Relaxed crystal structures

Sr3Ir(CN)3 (P63/m), relaxed in r2SCAN:
{"group": "P6_3/m", "cell": {"a": 8.884, "c": 5.415}, "sites": [["Sr", "6h", 0.3678, 0.0687, 0.25], ["Ir", "2c", "1/3", "2/3", 0.25], ["C", "6h", 0.1418, 0.7035, 0.25], ["N", "6h", 0.0253, 0.7401, 0.25]]}

Sr3Co(CN)3 (P63/m), relaxed in r2SCAN:
{"group": "P6_3/m", "cell": {"a": 8.68, "c": 5.389}, "sites": [["Sr", "6h", 0.372, 0.0655, 0.25], ["Co", "2c", "1/3", "2/3", 0.25], ["C", "6h", 0.1492, 0.6957, 0.25], ["N", "6h", 0.0236, 0.7248, 0.25]]}

Sr3Rh(CN)3 (P63/m), relaxed in r2SCAN:
{"group": "P6_3/m", "cell": {"a": 8.876, "c": 5.436}, "sites": [["Sr", "6h", 0.3679, 0.0656, 0.25], ["Rh", "2c", "1/3", "2/3", 0.25], ["C", "6h", 0.139, 0.7008, 0.25], ["N", "6h", 0.0233, 0.7381, 0.25]]}
